Relaxed surfaces of CsBSi2O6 (I41/acd)

Miller indices refer to the conventional cell with roughly a = 13.0 Å, c = 13.1 Å. A slab's termination, or an adsorbate's site, needn't be the most stable one. Unless it was free, the lattice is the bulk crystal's, which may come from another functional.

A (100) slab (16 B, 16 Cs, 96 O and 32 Si atoms), relaxed in r2SCAN:
160
Lattice="12.9159 0 0 0 13.0658 0 0 0 28.8203" pbc="T T F"
O 4.75 1.352 8.118
O 11.208 5.181 8.118
O 8.165 7.885 8.118
O 1.707 11.714 8.118
Cs 1.79 1.527 8.514
Cs 8.248 5.006 8.514
Cs 11.126 8.06 8.514
Cs 4.668 11.539 8.514
Si 5.377 2.11 9.315
O 11.651 2.773 9.306
O 5.193 3.76 9.306
Si 11.835 4.423 9.315
Si 7.538 8.643 9.315
O 1.264 9.306 9.306
O 7.722 10.293 9.306
Si 1.08 10.956 9.315
O 11.592 0.199 9.367
O 5.134 6.334 9.367
O 1.324 6.731 9.367
O 7.782 12.867 9.367
B 8.036 1.144 9.468
O 7.043 2.054 9.457
O 0.585 4.479 9.457
B 1.578 5.389 9.468
B 4.879 7.676 9.468
O 5.873 8.587 9.457
O 12.331 11.012 9.457
B 11.337 11.922 9.468
O 9.313 1.616 9.641
O 2.855 4.917 9.641
O 3.603 8.149 9.641
O 10.061 11.45 9.641
Si 10.896 1.54 9.975
Si 4.438 4.993 9.975
Si 2.02 8.073 9.975
Si 8.478 11.526 9.975
O 4.766 1.604 10.748
O 11.224 4.929 10.748
O 8.15 8.137 10.748
O 1.692 11.462 10.748
O 11.032 1.48 11.586
O 4.574 5.053 11.586
O 1.884 8.013 11.586
O 8.342 11.586 11.586
Si 4.335 1.547 12.304
Si 10.793 4.986 12.304
Si 8.581 8.08 12.304
Si 2.123 11.519 12.304
O 2.735 1.568 12.417
O 9.193 4.964 12.417
O 10.181 8.101 12.417
O 3.723 11.497 12.417
Cs 8.046 1.726 12.884
O 0.435 1.893 12.871
Si 11.765 2.059 12.948
Si 5.307 4.474 12.948
O 6.893 4.64 12.871
Cs 1.589 4.807 12.884
Cs 4.869 8.259 12.884
O 12.481 8.426 12.871
Si 1.151 8.592 12.948
Si 7.609 11.007 12.948
O 6.023 11.173 12.871
Cs 11.327 11.34 12.884
O 5.09 0.335 13.048
O 4.98 2.878 13.03
O 11.438 3.655 13.03
O 11.548 6.198 13.048
O 7.826 6.868 13.048
O 7.936 9.411 13.03
O 1.478 10.188 13.03
O 1.368 12.731 13.048
B 1.62 1.092 13.249
B 8.078 5.441 13.249
B 11.296 7.625 13.249
B 4.838 11.974 13.249
O 10.999 1.294 14.134
O 4.541 5.239 14.134
O 1.917 7.827 14.134
O 8.374 11.772 14.134
O 1.917 1.294 14.686
O 8.374 5.239 14.686
O 10.999 7.827 14.686
O 4.541 11.772 14.686
B 11.296 1.092 15.572
B 4.838 5.441 15.572
B 1.62 7.625 15.572
B 8.078 11.974 15.572
O 7.826 0.335 15.772
O 7.936 2.878 15.79
O 1.478 3.655 15.79
O 1.368 6.198 15.772
O 5.09 6.868 15.772
O 4.98 9.411 15.79
O 11.438 10.188 15.79
O 11.548 12.731 15.772
Cs 4.869 1.726 15.936
O 12.481 1.893 15.949
Si 1.151 2.059 15.872
Si 7.609 4.474 15.872
O 6.023 4.64 15.949
Cs 11.327 4.807 15.936
Cs 8.046 8.259 15.936
O 0.435 8.426 15.949
Si 11.765 8.592 15.872
Si 5.307 11.007 15.872
O 6.893 11.173 15.949
Cs 1.589 11.34 15.936
O 10.181 1.568 16.403
O 3.723 4.964 16.403
O 2.735 8.101 16.403
O 9.193 11.497 16.403
Si 8.581 1.547 16.516
Si 2.123 4.986 16.516
Si 4.335 8.08 16.516
Si 10.793 11.519 16.516
O 1.884 1.48 17.234
O 8.342 5.053 17.234
O 11.032 8.013 17.234
O 4.574 11.586 17.234
O 8.15 1.604 18.072
O 1.692 4.929 18.072
O 4.766 8.137 18.072
O 11.224 11.462 18.072
Si 2.02 1.54 18.845
Si 8.478 4.993 18.845
Si 10.896 8.073 18.845
Si 4.438 11.526 18.845
O 3.603 1.616 19.179
O 10.061 4.917 19.179
O 9.313 8.149 19.179
O 2.855 11.45 19.179
B 4.879 1.144 19.352
O 5.873 2.054 19.364
O 12.331 4.479 19.364
B 11.337 5.389 19.352
B 8.036 7.676 19.352
O 7.043 8.587 19.364
O 0.585 11.012 19.364
B 1.578 11.922 19.352
O 1.324 0.199 19.453
Si 7.538 2.11 19.506
O 1.264 2.773 19.514
O 7.722 3.76 19.514
Si 1.08 4.423 19.506
O 7.782 6.334 19.453
O 11.592 6.731 19.453
Si 5.377 8.643 19.506
O 11.651 9.306 19.514
O 5.193 10.293 19.514
Si 11.835 10.956 19.506
O 5.134 12.867 19.453
Cs 11.126 1.527 20.306
Cs 4.668 5.006 20.306
Cs 1.79 8.06 20.306
Cs 8.248 11.539 20.306
O 8.165 1.352 20.702
O 1.707 5.181 20.702
O 4.75 7.885 20.702
O 11.208 11.714 20.702

A (001) slab (16 B, 16 Cs, 96 O and 32 Si atoms), relaxed in r2SCAN:
160
Lattice="13.0658 0 0 0 13.0658 0 0 0 30.241" pbc="T T F"
Cs 8.451 0.771 8.066
Cs 4.615 5.762 8.066
Cs 11.148 7.304 8.066
Cs 1.918 12.295 8.066
O 11.21 1.303 8.231
O 1.856 5.23 8.231
O 8.389 7.836 8.231
O 4.677 11.763 8.231
Si 11.729 1.54 9.678
Si 1.337 4.993 9.678
Si 7.87 8.073 9.678
Si 5.196 11.526 9.678
O 0.305 1.473 9.897
O 12.761 5.06 9.897
O 6.228 8.005 9.897
O 6.838 11.593 9.897
O 2.815 1.081 10.156
O 10.251 5.452 10.156
O 3.718 7.614 10.156
O 9.348 11.985 10.156
O 11.251 2.939 10.421
O 1.815 3.594 10.421
O 8.348 9.472 10.421
O 4.718 10.127 10.421
O 11.168 0.362 10.721
Si 1.579 2.023 10.738
Si 11.487 4.51 10.738
O 1.898 6.171 10.721
O 8.431 6.895 10.721
Si 4.954 8.556 10.738
Si 8.112 11.043 10.738
O 4.635 12.704 10.721
B 4.028 0.844 10.765
B 9.038 5.689 10.765
B 2.505 7.377 10.765
B 10.561 12.222 10.765
O 4.606 1.884 11.455
O 8.46 4.649 11.455
O 1.927 8.417 11.455
O 11.139 11.182 11.455
O 1.464 1.857 12.327
O 11.602 4.676 12.327
O 5.069 8.39 12.327
O 7.997 11.209 12.327
Si 4.714 2.123 13.057
Si 8.352 4.41 13.057
Si 1.819 8.656 13.057
Si 11.247 10.943 13.057
O 8.165 2.826 13.285
O 4.9 3.707 13.285
O 11.433 9.359 13.285
O 1.632 10.24 13.285
O 8.47 0.278 13.355
O 4.596 6.255 13.355
O 11.129 6.811 13.355
O 1.937 12.788 13.355
B 1.996 1.17 13.529
Cs 11.339 1.762 13.5
Cs 1.727 4.771 13.5
B 11.07 5.363 13.529
B 4.537 7.703 13.529
Cs 8.26 8.295 13.5
Cs 4.806 11.304 13.5
B 8.529 11.896 13.529
O 6.006 1.332 13.656
O 7.06 5.201 13.656
O 0.527 7.865 13.656
O 12.539 11.734 13.656
O 3.406 1.56 13.791
O 9.66 4.973 13.791
O 3.127 8.093 13.791
O 9.939 11.506 13.791
Si 7.606 1.469 13.992
Si 5.459 5.064 13.992
Si 11.992 8.002 13.992
Si 1.073 11.597 13.992
O 1.159 1.612 14.649
O 11.907 4.921 14.649
O 5.374 8.145 14.649
O 7.692 11.454 14.649
O 7.692 1.612 15.592
O 5.374 4.921 15.592
O 11.907 8.145 15.592
O 1.159 11.454 15.592
Si 1.073 1.469 16.249
Si 11.992 5.064 16.249
Si 5.459 8.002 16.249
Si 7.606 11.597 16.249
O 9.939 1.56 16.45
O 3.127 4.973 16.45
O 9.66 8.093 16.45
O 3.406 11.506 16.45
O 12.539 1.332 16.585
O 0.527 5.201 16.585
O 7.06 7.865 16.585
O 6.006 11.734 16.585
B 8.529 1.17 16.712
Cs 4.806 1.762 16.741
Cs 8.26 4.771 16.741
B 4.537 5.363 16.712
B 11.07 7.703 16.712
Cs 1.727 8.295 16.741
Cs 11.339 11.304 16.741
B 1.996 11.896 16.712
O 1.937 0.278 16.886
O 11.129 6.255 16.886
O 4.596 6.811 16.886
O 8.47 12.788 16.886
O 1.632 2.826 16.956
O 11.433 3.707 16.956
O 4.9 9.359 16.956
O 8.165 10.24 16.956
Si 11.247 2.123 17.184
Si 1.819 4.41 17.184
Si 8.352 8.656 17.184
Si 4.714 10.943 17.184
O 7.997 1.857 17.913
O 5.069 4.676 17.913
O 11.602 8.39 17.913
O 1.464 11.209 17.913
O 11.139 1.884 18.786
O 1.927 4.649 18.786
O 8.46 8.417 18.786
O 4.606 11.182 18.786
O 4.635 0.362 19.52
B 10.561 0.844 19.476
Si 8.112 2.023 19.503
Si 4.954 4.51 19.503
B 2.505 5.689 19.476
O 8.431 6.171 19.52
O 1.898 6.895 19.52
B 9.038 7.377 19.476
Si 11.487 8.556 19.503
Si 1.579 11.043 19.503
B 4.028 12.222 19.476
O 11.168 12.704 19.52
O 4.718 2.939 19.82
O 8.348 3.594 19.82
O 1.815 9.472 19.82
O 11.251 10.127 19.82
O 9.348 1.081 20.085
O 3.718 5.452 20.085
O 10.251 7.614 20.085
O 2.815 11.985 20.085
O 6.838 1.473 20.344
O 6.228 5.06 20.344
O 12.761 8.005 20.344
O 0.305 11.593 20.344
Si 5.196 1.54 20.563
Si 7.87 4.993 20.563
Si 1.337 8.073 20.563
Si 11.729 11.526 20.563
O 4.677 1.303 22.01
O 8.389 5.23 22.01
O 1.856 7.836 22.01
O 11.21 11.763 22.01
Cs 1.918 0.771 22.175
Cs 11.148 5.762 22.175
Cs 4.615 7.304 22.175
Cs 8.451 12.295 22.175
